Relaxed surfaces of SiW2 (I4/mcm)

Miller indices refer to the conventional cell with roughly a = 6.0 Å, c = 4.9 Å. A slab's termination, or an adsorbate's site, needn't be the most stable one. Unless it was free, the lattice is the bulk crystal's, which may come from another functional.

A (211) slab with H added as an adsorbate (HSi16W32), relaxed in r2SCAN with the first 24 atoms held:
49
Lattice="3.6954 7.6109 0 -6.0318 7.6109 0 0 0 22.9158" pbc="T T F"
Si -2.946 5.07 6.039
Si 1.917 5.07 6.039
W -5.371 8.415 6.558
W -0.508 8.415 6.558
W -0.56 5.669 6.716
W -1.729 13.28 6.716
W -1.91 2.782 6.855
Si 0.515 3.329 6.895
W -3.078 10.393 6.855
Si -0.653 10.94 6.895
W -3.076 7.365 7.141
W 1.788 7.365 7.141
Si -0.608 1.48 8.513
Si -1.776 9.091 8.513
W -2.999 4.858 8.663
W 1.864 4.858 8.663
W -0.583 6.849 8.981
W -1.751 14.46 8.981
W -4.239 9.491 9.064
W 0.625 9.491 9.064
W -0.61 3.816 9.379
W -1.778 11.427 9.379
Si -3.018 7.273 9.623
Si 1.845 7.273 9.623
Si -4.247 5.538 10.789
Si 0.617 5.535 10.804
W -0.623 1.392 11.027
W -1.787 8.992 11.034
W -4.198 10.923 11.348
W -1.823 5.962 11.437
W 0.669 10.922 11.357
W -2.99 13.569 11.439
W 0.602 7.949 11.756
W -4.271 7.956 11.753
Si -0.625 3.726 11.918
Si -1.792 11.329 11.89
W -4.21 5.453 13.271
W 0.663 5.469 13.308
Si -2.911 9.473 13.502
Si 1.946 9.506 13.519
W 0.686 2.417 13.572
W -0.497 10.037 13.567
W -1.83 7.157 13.685
W 3.036 7.201 13.654
W -1.932 4.415 13.859
W -3.045 11.983 13.853
Si -4.309 7.746 14.38
Si 0.551 7.769 14.382
H 1.189 4.127 14.609

A (211) slab with H added as an adsorbate (HSi16W32), relaxed in r2SCAN with the first 24 atoms held:
49
Lattice="3.6954 7.6109 0 -6.0318 7.6109 0 0 0 22.9158" pbc="T T F"
Si -2.946 5.07 6.039
Si 1.917 5.07 6.039
W -5.371 8.415 6.558
W -0.508 8.415 6.558
W -0.56 5.669 6.716
W -1.729 13.28 6.716
W -1.91 2.782 6.855
Si 0.515 3.329 6.895
W -3.078 10.393 6.855
Si -0.653 10.94 6.895
W -3.076 7.365 7.141
W 1.788 7.365 7.141
Si -0.608 1.48 8.513
Si -1.776 9.091 8.513
W -2.999 4.858 8.663
W 1.864 4.858 8.663
W -0.583 6.849 8.981
W -1.751 14.46 8.981
W -4.239 9.491 9.064
W 0.625 9.491 9.064
W -0.61 3.816 9.379
W -1.778 11.427 9.379
Si -3.018 7.273 9.623
Si 1.845 7.273 9.623
Si -4.249 5.539 10.79
Si 0.624 5.533 10.79
W -0.63 1.386 11.031
W -1.792 9.005 11.034
W -4.197 10.909 11.341
W 0.661 10.929 11.349
W -1.821 5.963 11.428
W -2.987 13.563 11.454
W -4.269 7.95 11.749
W 0.599 7.955 11.756
Si -0.632 3.721 11.889
Si -1.802 11.353 11.927
W 0.656 5.438 13.253
W -4.115 5.452 13.261
Si -2.905 9.51 13.479
Si 1.952 9.459 13.519
W 0.676 2.432 13.551
W -0.475 10.055 13.567
W -1.839 7.169 13.68
W 3.047 7.121 13.755
W -1.881 4.365 13.866
W -3.078 12.052 13.94
Si 0.543 7.74 14.385
Si -4.286 7.774 14.367
H -2.9 13.48 15.124

A (211) slab with H added as an adsorbate (HSi16W32), relaxed in r2SCAN with the first 24 atoms held:
49
Lattice="3.6954 7.6109 0 -6.0318 7.6109 0 0 0 22.9158" pbc="T T F"
Si -2.946 5.07 6.039
Si 1.917 5.07 6.039
W -5.371 8.415 6.558
W -0.508 8.415 6.558
W -0.56 5.669 6.716
W -1.729 13.28 6.716
W -1.91 2.782 6.855
Si 0.515 3.329 6.895
W -3.078 10.393 6.855
Si -0.653 10.94 6.895
W -3.076 7.365 7.141
W 1.788 7.365 7.141
Si -0.608 1.48 8.513
Si -1.776 9.091 8.513
W -2.999 4.858 8.663
W 1.864 4.858 8.663
W -0.583 6.849 8.981
W -1.751 14.46 8.981
W -4.239 9.491 9.064
W 0.625 9.491 9.064
W -0.61 3.816 9.379
W -1.778 11.427 9.379
Si -3.018 7.273 9.623
Si 1.845 7.273 9.623
Si -4.242 5.525 10.795
Si 0.624 5.535 10.799
W -0.615 1.379 11.045
W -1.789 9.001 11.029
W -1.816 5.963 11.439
W -4.184 10.937 11.36
W 0.665 10.923 11.361
W -2.972 13.596 11.398
W -4.268 7.945 11.746
W 0.595 7.954 11.75
Si -0.619 3.72 11.913
Si -1.812 11.336 11.935
W -4.212 5.435 13.275
W 0.731 5.438 13.276
Si -2.906 9.438 13.473
Si 1.954 9.468 13.525
W 0.691 2.396 13.559
W -0.488 9.998 13.566
W -1.838 7.112 13.709
W 3.015 7.134 13.683
W -1.906 4.394 13.855
W -3.087 11.914 13.99
Si -4.324 7.723 14.376
Si 0.542 7.732 14.377
H -3.28 11.232 15.579

A (211) slab with Cl added as an adsorbate (ClSi16W32), relaxed in r2SCAN with the first 24 atoms held:
49
Lattice="3.6954 7.6109 0 -6.0318 7.6109 0 0 0 22.9158" pbc="T T F"
Si -2.946 5.07 6.039
Si 1.917 5.07 6.039
W -5.371 8.415 6.558
W -0.508 8.415 6.558
W -0.56 5.669 6.716
W -1.729 13.28 6.716
W -1.91 2.782 6.855
Si 0.515 3.329 6.895
W -3.078 10.393 6.855
Si -0.653 10.94 6.895
W -3.076 7.365 7.141
W 1.788 7.365 7.141
Si -0.608 1.48 8.513
Si -1.776 9.091 8.513
W -2.999 4.858 8.663
W 1.864 4.858 8.663
W -0.583 6.849 8.981
W -1.751 14.46 8.981
W -4.239 9.491 9.064
W 0.625 9.491 9.064
W -0.61 3.816 9.379
W -1.778 11.427 9.379
Si -3.018 7.273 9.623
Si 1.845 7.273 9.623
Si -4.25 5.535 10.786
Si 0.615 5.529 10.795
W -0.625 1.394 11.025
W -1.782 8.997 11.028
W -1.825 5.961 11.441
W -4.2 10.92 11.355
W 0.666 10.923 11.356
W -2.997 13.568 11.438
W -4.27 7.95 11.747
W 0.597 7.93 11.768
Si -0.625 3.728 11.93
Si -1.799 11.336 11.89
W -4.227 5.458 13.265
W 0.656 5.506 13.293
Si -2.91 9.483 13.457
Si 1.942 9.517 13.503
W 0.684 2.399 13.58
W -0.503 10.044 13.573
W -1.83 7.172 13.679
W 3.043 7.217 13.652
W -1.956 4.431 13.858
W -3.02 12.005 13.883
Si -4.299 7.755 14.377
Si 0.552 7.797 14.394
Cl 1.085 4.071 15.445

A (211) slab with Cl added as an adsorbate (ClSi16W32), relaxed in r2SCAN with the first 24 atoms held:
49
Lattice="3.6954 7.6109 0 -6.0318 7.6109 0 0 0 22.9158" pbc="T T F"
Si -2.946 5.07 6.039
Si 1.917 5.07 6.039
W -5.371 8.415 6.558
W -0.508 8.415 6.558
W -0.56 5.669 6.716
W -1.729 13.28 6.716
W -1.91 2.782 6.855
Si 0.515 3.329 6.895
W -3.078 10.393 6.855
Si -0.653 10.94 6.895
W -3.076 7.365 7.141
W 1.788 7.365 7.141
Si -0.608 1.48 8.513
Si -1.776 9.091 8.513
W -2.999 4.858 8.663
W 1.864 4.858 8.663
W -0.583 6.849 8.981
W -1.751 14.46 8.981
W -4.239 9.491 9.064
W 0.625 9.491 9.064
W -0.61 3.816 9.379
W -1.778 11.427 9.379
Si -3.018 7.273 9.623
Si 1.845 7.273 9.623
Si -4.244 5.523 10.793
Si 0.622 5.533 10.801
W -0.619 1.374 11.046
W -1.794 9.014 11.03
W -1.82 5.965 11.432
W -4.181 10.929 11.356
W 0.658 10.921 11.357
W -2.979 13.577 11.399
W -4.265 7.935 11.742
W 0.592 7.957 11.75
Si -0.623 3.722 11.899
Si -1.82 11.346 11.958
W 0.735 5.43 13.268
W -4.209 5.453 13.271
Si -2.916 9.466 13.43
W 0.671 2.392 13.54
Si 1.948 9.468 13.531
W -0.48 9.99 13.56
W -1.845 7.118 13.7
W 3.037 7.153 13.661
W -1.902 4.398 13.84
W -3.076 11.957 14.075
Si -4.314 7.749 14.375
Si 0.546 7.722 14.37
Cl -3.01 11.632 16.331

A (332) slab with H added as an adsorbate (HSi16W32), relaxed in r2SCAN with the first 24 atoms held:
49
Lattice="8.4056 0 0 0 8.4606 0 0 0 23.3571" pbc="T T F"
Si 4.271 3.309 6.058
Si 8.338 3.309 6.058
W 6.304 4.857 6.304
W 6.304 1.733 6.42
W 5.069 7.357 6.392
W 7.54 7.357 6.392
Si 0.232 1.094 7.014
Si 3.971 1.094 7.014
W 2.101 2.739 7.38
W 2.101 7.905 7.44
W 0.727 5.278 7.461
W 3.475 5.278 7.461
W 6.304 0.39 8.634
W 4.967 3.066 8.598
W 7.641 3.066 8.598
W 6.304 5.882 8.602
Si 4.233 7.406 8.685
Si 8.376 7.406 8.685
W 0.742 1.06 9.745
W 3.461 1.06 9.745
W 2.101 3.83 9.751
Si 4.216 5.227 9.832
Si 8.393 5.227 9.832
W 2.101 6.654 9.865
W 6.304 1.698 10.995
Si 0.017 3.125 11.025
Si 4.186 3.125 11.025
W 6.304 4.517 11.106
W 4.946 7.294 11.107
W 7.663 7.294 11.107
Si 0.026 0.947 12.167
Si 4.177 0.947 12.167
W 2.101 7.954 12.227
W 2.101 2.46 12.262
W 0.758 5.287 12.26
W 3.444 5.287 12.26
W 4.937 3.077 13.392
W 7.671 3.077 13.392
W 6.304 0.486 13.464
W 6.304 5.646 13.467
Si 4.433 7.267 13.848
Si 8.175 7.267 13.848
W 2.101 6.617 14.435
W 0.811 0.989 14.478
W 3.391 0.989 14.478
W 2.101 3.55 14.519
Si 0.05 5.054 14.798
Si 4.153 5.054 14.798
H 2.101 1.84 15.639

A (332) slab with H added as an adsorbate (HSi16W32), relaxed in r2SCAN with the first 24 atoms held:
49
Lattice="8.4056 0 0 0 8.4606 0 0 0 23.3571" pbc="T T F"
Si 4.271 3.309 6.058
Si 8.338 3.309 6.058
W 6.304 4.857 6.304
W 6.304 1.733 6.42
W 5.069 7.357 6.392
W 7.54 7.357 6.392
Si 0.232 1.094 7.014
Si 3.971 1.094 7.014
W 2.101 2.739 7.38
W 2.101 7.905 7.44
W 0.727 5.278 7.461
W 3.475 5.278 7.461
W 6.304 0.39 8.634
W 4.967 3.066 8.598
W 7.641 3.066 8.598
W 6.304 5.882 8.602
Si 4.233 7.406 8.685
Si 8.376 7.406 8.685
W 0.742 1.06 9.745
W 3.461 1.06 9.745
W 2.101 3.83 9.751
Si 4.216 5.227 9.832
Si 8.393 5.227 9.832
W 2.101 6.654 9.865
W 6.304 1.696 11.002
Si 0.015 3.124 11.03
Si 4.188 3.124 11.03
W 6.304 4.517 11.102
W 4.948 7.293 11.108
W 7.66 7.292 11.108
Si 0.029 0.94 12.165
Si 4.174 0.941 12.167
W 2.101 7.945 12.226
W 2.101 2.452 12.259
W 0.759 5.287 12.261
W 3.444 5.287 12.262
W 6.304 0.458 13.438
W 4.913 3.068 13.408
W 7.696 3.064 13.409
W 6.303 5.62 13.471
Si 8.165 7.25 13.839
Si 4.441 7.253 13.837
W 0.841 0.976 14.457
W 3.358 0.981 14.46
W 2.107 3.556 14.507
W 2.101 6.629 14.453
Si 0.054 5.05 14.807
Si 4.151 5.054 14.81
H 2.101 8.411 15.589

A (332) slab with Cl added as an adsorbate (ClSi16W32), relaxed in r2SCAN with the first 24 atoms held:
49
Lattice="8.4056 0 0 0 8.4606 0 0 0 23.3571" pbc="T T F"
Si 4.271 3.309 6.058
Si 8.338 3.309 6.058
W 6.304 4.857 6.304
W 6.304 1.733 6.42
W 5.069 7.357 6.392
W 7.54 7.357 6.392
Si 0.232 1.094 7.014
Si 3.971 1.094 7.014
W 2.101 2.739 7.38
W 2.101 7.905 7.44
W 0.727 5.278 7.461
W 3.475 5.278 7.461
W 6.304 0.39 8.634
W 4.967 3.066 8.598
W 7.641 3.066 8.598
W 6.304 5.882 8.602
Si 4.233 7.406 8.685
Si 8.376 7.406 8.685
W 0.742 1.06 9.745
W 3.461 1.06 9.745
W 2.101 3.83 9.751
Si 4.216 5.227 9.832
Si 8.393 5.227 9.832
W 2.101 6.654 9.865
W 6.304 1.692 11.001
Si 0.012 3.121 11.031
Si 4.191 3.121 11.031
W 6.304 4.517 11.104
W 4.945 7.294 11.106
W 7.664 7.294 11.106
Si 0.03 0.94 12.167
Si 4.173 0.94 12.166
W 2.102 2.439 12.247
W 2.102 7.937 12.242
W 0.757 5.274 12.259
W 3.446 5.274 12.259
W 6.304 0.462 13.446
W 4.898 3.052 13.417
W 7.71 3.053 13.417
W 6.304 5.639 13.455
Si 4.422 7.263 13.789
Si 8.187 7.265 13.789
W 0.828 1.01 14.474
W 3.377 1.008 14.473
W 2.1 3.613 14.469
W 2.101 6.597 14.487
Si 0.026 5.065 14.811
Si 4.176 5.064 14.811
Cl 2.102 8.306 16.375

A (332) slab with Cl added as an adsorbate (ClSi16W32), relaxed in r2SCAN with the first 24 atoms held:
49
Lattice="8.4056 0 0 0 8.4606 0 0 0 23.3571" pbc="T T F"
Si 4.271 3.309 6.058
Si 8.338 3.309 6.058
W 6.304 4.857 6.304
W 6.304 1.733 6.42
W 5.069 7.357 6.392
W 7.54 7.357 6.392
Si 0.232 1.094 7.014
Si 3.971 1.094 7.014
W 2.101 2.739 7.38
W 2.101 7.905 7.44
W 0.727 5.278 7.461
W 3.475 5.278 7.461
W 6.304 0.39 8.634
W 4.967 3.066 8.598
W 7.641 3.066 8.598
W 6.304 5.882 8.602
Si 4.233 7.406 8.685
Si 8.376 7.406 8.685
W 0.742 1.06 9.745
W 3.461 1.06 9.745
W 2.101 3.83 9.751
Si 4.216 5.227 9.832
Si 8.393 5.227 9.832
W 2.101 6.654 9.865
W 6.304 1.691 10.991
Si 0.025 3.125 11.021
Si 4.178 3.125 11.021
W 6.304 4.511 11.111
W 4.95 7.292 11.096
W 7.658 7.292 11.097
Si 0.019 0.938 12.151
Si 4.184 0.938 12.151
W 2.101 7.977 12.229
W 2.101 2.45 12.284
W 0.758 5.286 12.272
W 3.445 5.286 12.272
W 4.909 3.062 13.376
W 7.698 3.061 13.376
W 6.304 5.721 13.435
W 6.304 0.547 13.5
Si 4.417 7.314 13.837
Si 8.19 7.313 13.838
W 2.101 6.567 14.398
W 0.747 1.054 14.48
W 3.452 1.054 14.48
W 2.102 3.655 14.542
Si 4.221 5.078 14.809
Si 8.387 5.077 14.808
Cl 2.1 1.898 16.372

A (332) slab with Cl added as an adsorbate (ClSi16W32), relaxed in r2SCAN with the first 24 atoms held:
49
Lattice="8.4056 0 0 0 8.4606 0 0 0 23.3571" pbc="T T F"
Si 4.271 3.309 6.058
Si 8.338 3.309 6.058
W 6.304 4.857 6.304
W 6.304 1.733 6.42
W 5.069 7.357 6.392
W 7.54 7.357 6.392
Si 0.232 1.094 7.014
Si 3.971 1.094 7.014
W 2.101 2.739 7.38
W 2.101 7.905 7.44
W 0.727 5.278 7.461
W 3.475 5.278 7.461
W 6.304 0.39 8.634
W 4.967 3.066 8.598
W 7.641 3.066 8.598
W 6.304 5.882 8.602
Si 4.233 7.406 8.685
Si 8.376 7.406 8.685
W 0.742 1.06 9.745
W 3.461 1.06 9.745
W 2.101 3.83 9.751
Si 4.216 5.227 9.832
Si 8.393 5.227 9.832
W 2.101 6.654 9.865
W 6.312 1.681 11.001
Si 0.008 3.114 11.021
Si 4.199 3.125 11.02
W 6.31 4.513 11.109
W 4.948 7.294 11.112
W 7.662 7.303 11.102
Si 0.048 0.936 12.211
Si 4.168 0.947 12.172
W 2.108 2.473 12.235
W 2.091 7.966 12.222
W 0.759 5.274 12.253
W 3.436 5.297 12.266
W 6.289 0.452 13.422
W 7.727 3.043 13.4
W 4.953 3.086 13.382
W 6.284 5.646 13.464
Si 8.179 7.249 13.743
Si 4.402 7.311 13.853
W 3.279 1.102 14.437
W 2.081 6.587 14.412
W 2.183 3.545 14.51
W 0.767 0.928 14.657
Si 0.038 5.036 14.793
Si 4.177 5.076 14.815
Cl 0.116 0.591 16.82
